Relaxed surfaces of Ru2SiAl4 (Pnma)

Miller indices refer to the conventional cell with roughly a = 13.1 Å, b = 7.8 Å, c = 4.2 Å. A slab's termination, or an adsorbate's site, needn't be the most stable one. Unless it was free, the lattice is the bulk crystal's, which may come from another functional.

A (211) slab (64 Al, 32 Ru and 16 Si atoms), relaxed in r2SCAN:
112
Lattice="8.7873 0 0 4.4293 14.8491 0 0 0 27.5838" pbc="T T F"
Al 5.673 7.606 7.591
Al 11.132 11.397 7.726
Al 3.302 0.2 7.803
Al 4.583 5.05 8.152
Al 10.057 8.77 8.173
Al 7.652 1.322 8.307
Al 1.519 2.199 8.358
Al 6.7 12.499 8.368
Si 7.222 5.662 8.523
Ru 3.411 7.21 8.572
Si 3.875 9.438 8.622
Si 9.279 13.152 8.564
Ru 8.877 10.902 8.66
Ru 5.459 14.682 8.892
Ru 6.516 3.522 8.983
Ru 7.729 7.91 9.014
Ru 2.349 4.363 9.119
Ru 4.376 11.636 9.17
Ru 5.424 0.458 9.258
Al 4.151 2.619 9.25
Al 9.836 6.457 9.336
Al 6.51 10.09 9.375
Al 11.897 13.779 9.554
Al 8.758 3.863 10.027
Al 5.382 7.542 10.187
Al 10.773 11.168 10.326
Al 7.566 14.838 10.416
Si 0.517 0.98 10.732
Al 3.464 5.906 10.735
Al 8.921 9.428 10.735
Al 6.801 1.897 10.877
Al 5.507 13.122 10.94
Si 5.511 4.121 11.072
Al 2.417 3.138 11.299
Al 7.86 6.782 11.26
Al 4.508 10.426 11.376
Al 9.975 14.135 11.481
Ru 9.988 5.317 11.778
Ru 6.648 8.977 11.815
Ru 4.443 1.653 11.937
Si 7.201 11.224 11.959
Ru 12.002 12.566 12.033
Si 10.434 7.548 12.05
Ru 5.577 6.118 12.321
Ru 8.873 2.424 12.389
Ru 10.958 9.737 12.47
Ru 7.619 13.417 12.538
Al 7.7 4.668 12.79
Al 2.081 0.839 12.944
Al 4.34 8.307 12.867
Al 9.702 11.907 13.001
Al 3.247 5.672 13.399
Al 6.51 1.91 13.477
Al 8.635 9.264 13.54
Al 5.319 12.855 13.604
Si 11.607 14.039 13.714
Si 3.825 2.771 13.87
Al 1.325 3.955 13.98
Al 6.796 7.546 14.043
Al 4.492 0.051 14.107
Al 3.397 11.138 14.185
Al 8.921 1.122 14.639
Al 5.729 4.903 14.583
Al 11.092 8.502 14.716
Al 7.731 12.141 14.794
Ru 7.813 3.392 15.045
Ru 4.473 7.072 15.114
Ru 6.559 14.386 15.195
Ru 9.854 10.691 15.263
Si 4.998 9.261 15.534
Ru 6.559 0.308 15.647
Ru 3.429 4.244 15.551
Si 8.231 5.586 15.624
Ru 8.784 7.833 15.768
Ru 5.443 11.493 15.806
Al 5.457 2.675 16.103
Al 2.136 6.384 16.208
Al 7.572 10.028 16.323
Al 4.227 13.672 16.285
Si 9.921 12.688 16.511
Al 1.137 3.687 16.644
Al 4.2 0.064 16.707
Al 6.51 7.382 16.849
Al 11.967 10.903 16.849
Si 1.698 0.981 16.852
Al 7.866 1.972 17.168
Al 4.658 5.641 17.258
Al 10.05 9.268 17.397
Al 6.673 12.946 17.556
Al 3.535 3.031 18.03
Al 8.922 6.72 18.209
Al 5.596 10.352 18.248
Ru 5.578 1.503 18.325
Al 11.28 14.19 18.334
Ru 2.268 5.173 18.414
Ru 4.295 12.447 18.464
Ru 7.703 8.9 18.57
Ru 8.915 13.288 18.6
Ru 1.185 2.128 18.692
Ru 6.554 5.908 18.924
Si 6.153 3.658 19.02
Si 2.769 7.372 18.962
Ru 3.233 9.599 19.012
Si 8.209 11.148 19.061
Al 8.731 4.311 19.216
Al 5.125 14.611 19.225
Al 3.35 0.638 19.276
Al 5.374 8.039 19.411
Al 10.848 11.76 19.431
Al 7.699 1.761 19.781
Al 4.3 5.413 19.858
Al 9.759 9.204 19.993

A (211) slab (64 Al, 32 Ru and 16 Si atoms), relaxed in r2SCAN with the first 43 atoms held:
112
Lattice="8.7873 0 0 4.4293 14.8491 0 0 0 27.401" pbc="T T F"
Al 2.388 3.113 11.382
Al 4.532 10.475 11.486
Al 9.947 14.11 11.585
Ru 10.036 5.363 11.721
Ru 6.677 8.993 11.818
Ru 4.361 1.479 11.969
Si 10.481 7.565 12.147
Ru 12.003 12.568 12.087
Ru 5.643 6.202 12.224
Si 7.165 11.205 12.164
Ru 8.856 2.442 12.342
Ru 10.969 9.777 12.492
Ru 7.61 13.407 12.59
Al 7.698 4.66 12.726
Al 4.326 8.295 12.825
Al 2.041 0.808 12.929
Al 9.691 11.889 13.054
Al 3.305 5.647 13.317
Al 6.505 1.885 13.432
Al 8.649 9.247 13.536
Al 5.298 12.876 13.645
Si 3.873 2.827 13.756
Si 11.558 13.983 13.828
Al 1.346 3.934 13.939
Al 6.782 7.563 14.047
Al 4.497 0.076 14.152
Al 3.339 11.162 14.267
Al 5.74 4.921 14.53
Al 8.961 1.152 14.655
Al 11.105 8.514 14.759
Al 7.733 12.149 14.858
Ru 7.822 3.402 14.994
Ru 4.462 7.033 15.091
Ru 6.575 14.367 15.242
Si 8.266 5.605 15.42
Si 4.95 9.244 15.437
Ru 9.789 10.608 15.36
Ru 3.428 4.242 15.497
Ru 6.641 0.482 15.615
Ru 8.754 7.816 15.765
Ru 5.395 11.447 15.863
Al 5.484 2.7 15.999
Al 2.112 6.335 16.098
Al 5.694 7.72 7.544
Al 8.918 3.958 7.633
Al 11.148 11.439 7.747
Al 3.366 0.275 7.814
Al 4.543 5.06 8.123
Al 10.097 8.813 8.166
Al 7.727 1.365 8.324
Si 1.667 2.08 8.329
Si 7.328 5.805 8.317
Al 6.713 12.548 8.413
Ru 3.45 7.262 8.504
Si 3.893 9.491 8.6
Ru 8.887 10.923 8.649
Si 9.27 13.168 8.619
Ru 6.601 3.638 8.802
Ru 5.459 14.732 8.912
Ru 7.767 8 8.988
Ru 2.268 4.234 9.065
Al 9.843 6.417 9.196
Ru 4.387 11.669 9.222
Ru 5.445 0.455 9.272
Al 4.211 2.631 9.389
Al 6.519 10.149 9.416
Al 11.888 13.794 9.594
Al 5.395 7.607 10.125
Al 8.724 3.809 10.22
Al 10.809 11.179 10.335
Al 7.56 14.77 10.41
Al 3.448 5.915 10.614
Si 5.839 4.573 10.714
Si 0.354 0.861 10.809
Al 6.644 2.019 10.847
Al 8.929 9.498 10.751
Al 5.513 13.118 10.979
Al 7.948 6.842 11.214
Al 4.23 13.697 16.243
Al 7.468 9.95 16.383
Al 9.881 3.707 16.576
Al 8.766 14.786 16.72
Si 1.839 1.032 16.841
Al 6.468 7.286 16.79
Al 11.958 10.858 16.963
Si 9.482 12.143 16.964
Al 4.602 5.623 17.253
Al 7.85 2.034 17.373
Al 6.708 12.999 17.364
Al 9.927 9.228 17.665
Al 3.573 3.05 17.92
Al 11.163 14.158 18.045
Al 8.887 6.622 18.105
Ru 5.516 1.511 18.255
Ru 2.25 5.168 18.352
Al 5.585 10.355 18.386
Ru 7.544 8.7 18.512
Ru 4.411 12.569 18.535
Ru 1.284 2.24 18.596
Ru 8.809 13.267 18.814
Si 6.137 3.61 18.925
Ru 6.527 5.868 18.92
Si 2.659 7.377 18.964
Ru 3.205 9.601 19.081
Al 0.42 0.063 19.188
Al 8.703 4.287 19.181
Al 3.295 0.721 19.31
Al 8.33 10.882 19.269
Al 5.301 7.982 19.426
Al 10.944 11.889 19.443
Al 4.265 5.4 19.818
Al 6.517 12.882 19.909

A (001) slab (48 Al, 24 Ru and 12 Si atoms), relaxed in r2SCAN with the first 30 atoms held:
84
Lattice="7.5997 0 0 0 12.7386 0 0 0 27.5945" pbc="T T F"
Si 5.7 4.804 11.562
Si 1.9 7.935 11.621
Ru 5.7 2.695 12.448
Al 0.492 3.76 12.474
Al 3.308 3.76 12.474
Al 4.28 0.591 12.624
Al 7.119 0.591 12.624
Ru 1.9 5.86 12.593
Al 4.28 6.96 12.765
Al 7.119 6.96 12.765
Ru 1.9 12.229 12.796
Ru 5.7 9.065 12.941
Al 0.492 10.129 12.915
Al 3.308 10.129 12.915
Si 1.9 1.566 13.767
Si 5.7 11.173 13.827
Al 4.292 2.609 14.679
Al 7.108 2.609 14.679
Ru 1.9 3.674 14.653
Ru 5.7 0.509 14.799
Al 0.48 5.778 14.83
Al 3.32 5.778 14.83
Ru 5.7 6.878 15.002
Al 0.48 12.148 14.971
Al 3.32 12.148 14.971
Al 4.292 8.979 15.121
Al 7.108 8.979 15.121
Ru 1.9 10.043 15.147
Si 5.7 4.804 15.973
Si 1.9 7.935 16.033
Al 0.185 4.122 8.144
Al 3.615 4.122 8.144
Al 4.176 0.666 8.197
Al 7.223 0.666 8.197
Ru 5.7 2.623 8.19
Al 0.385 10.334 8.236
Al 3.414 10.334 8.236
Al 4.261 7.097 8.342
Al 7.139 7.097 8.342
Ru 1.9 6.032 8.427
Ru 1.9 12.354 8.536
Ru 5.7 9.14 8.605
Si 1.9 8.338 8.705
Si 1.9 1.716 9.315
Si 5.7 11.246 9.407
Al 4.306 2.659 10.255
Al 7.093 2.659 10.255
Ru 1.9 3.725 10.272
Ru 5.7 0.523 10.419
Al 0.461 5.811 10.456
Al 3.339 5.811 10.456
Ru 5.7 6.896 10.629
Al 0.487 12.142 10.556
Al 3.313 12.142 10.556
Al 4.334 9.068 10.671
Al 7.066 9.068 10.671
Ru 1.9 9.969 10.679
Ru 5.7 2.77 16.915
Al 0.534 3.671 16.923
Al 3.266 3.671 16.923
Al 4.287 0.597 17.038
Al 7.113 0.597 17.038
Ru 1.9 5.843 16.966
Al 4.261 6.928 17.138
Al 7.138 6.928 17.138
Ru 1.9 12.216 17.175
Ru 5.7 9.013 17.323
Al 0.506 10.079 17.34
Al 3.294 10.079 17.34
Si 1.9 1.493 18.187
Si 5.7 11.023 18.279
Si 5.7 4.401 18.89
Ru 1.9 3.599 18.989
Ru 5.7 0.384 19.059
Ru 5.7 6.707 19.168
Al 0.461 5.641 19.252
Al 3.339 5.641 19.252
Al 4.185 2.404 19.358
Al 7.214 2.404 19.358
Ru 1.9 10.115 19.404
Al 0.377 12.073 19.397
Al 3.423 12.073 19.397
Al 3.985 8.616 19.451
Al 7.414 8.616 19.451

A (101) slab (48 Al, 24 Ru and 12 Si atoms), relaxed in r2SCAN:
84
Lattice="7.5997 0 0 0 13.4808 0 0 0 26.7796" pbc="T T F"
Ru 5.7 10.425 7.415
Al 0.398 11.47 7.554
Al 3.402 11.47 7.554
Al 0.381 6.703 8.059
Al 3.419 6.703 8.059
Ru 1.9 13.338 8.232
Al 4.201 0.994 8.278
Al 7.199 0.994 8.278
Si 5.7 5.117 8.273
Ru 5.7 7.44 8.473
Ru 5.7 2.908 8.918
Si 5.7 12.018 8.868
Al 4.256 9.405 9.123
Al 7.144 9.405 9.123
Al 0.309 4.037 9.325
Al 3.491 4.037 9.325
Ru 1.9 10.488 9.567
Si 1.9 1.569 9.681
Si 1.9 8.204 9.769
Ru 1.9 5.884 9.913
Al 0.518 12.58 10.179
Al 3.282 12.58 10.179
Ru 5.7 0.145 10.398
Al 4.337 6.883 10.528
Al 7.063 6.883 10.528
Al 4.31 2.161 10.944
Al 7.089 2.161 10.944
Ru 1.9 3.205 11.229
Ru 5.7 8.847 11.378
Al 0.488 9.864 11.634
Al 3.312 9.864 11.634
Al 0.49 5.126 12.09
Al 3.31 5.126 12.09
Ru 1.9 11.883 12.277
Al 4.28 12.993 12.499
Al 7.12 12.993 12.499
Ru 5.7 6.091 12.631
Si 5.7 3.817 12.845
Si 5.7 10.586 12.853
Ru 5.7 1.553 13.057
Al 0.505 2.522 13.388
Al 3.295 2.522 13.388
Al 4.305 8.072 13.392
Al 7.095 8.072 13.392
Ru 1.9 9.041 13.722
Si 1.9 0.008 13.926
Si 1.9 6.776 13.935
Ru 1.9 4.503 14.149
Al 0.48 11.081 14.281
Al 3.32 11.081 14.281
Ru 5.7 12.191 14.503
Al 4.289 5.468 14.69
Al 7.11 5.468 14.69
Al 4.288 0.73 15.146
Al 7.112 0.73 15.146
Ru 1.9 1.747 15.402
Ru 5.7 7.389 15.551
Al 0.51 8.433 15.836
Al 3.29 8.433 15.836
Al 0.537 3.711 16.251
Al 3.263 3.711 16.251
Ru 1.9 10.449 16.381
Al 4.318 11.494 16.601
Al 7.081 11.494 16.601
Ru 5.7 4.709 16.866
Si 5.7 2.39 17.01
Si 5.7 9.024 17.099
Ru 5.7 0.106 17.213
Al 4.109 6.557 17.455
Al 7.291 6.557 17.455
Al 0.456 1.189 17.657
Al 3.344 1.189 17.657
Ru 1.9 7.686 17.862
Si 1.9 12.057 17.911
Ru 1.9 3.153 18.307
Si 1.9 5.476 18.507
Al 0.401 9.599 18.502
Al 3.399 9.599 18.502
Ru 5.7 10.737 18.547
Al 4.18 3.89 18.72
Al 7.219 3.89 18.72
Al 4.197 12.605 19.226
Al 7.202 12.605 19.226
Ru 1.9 0.169 19.364
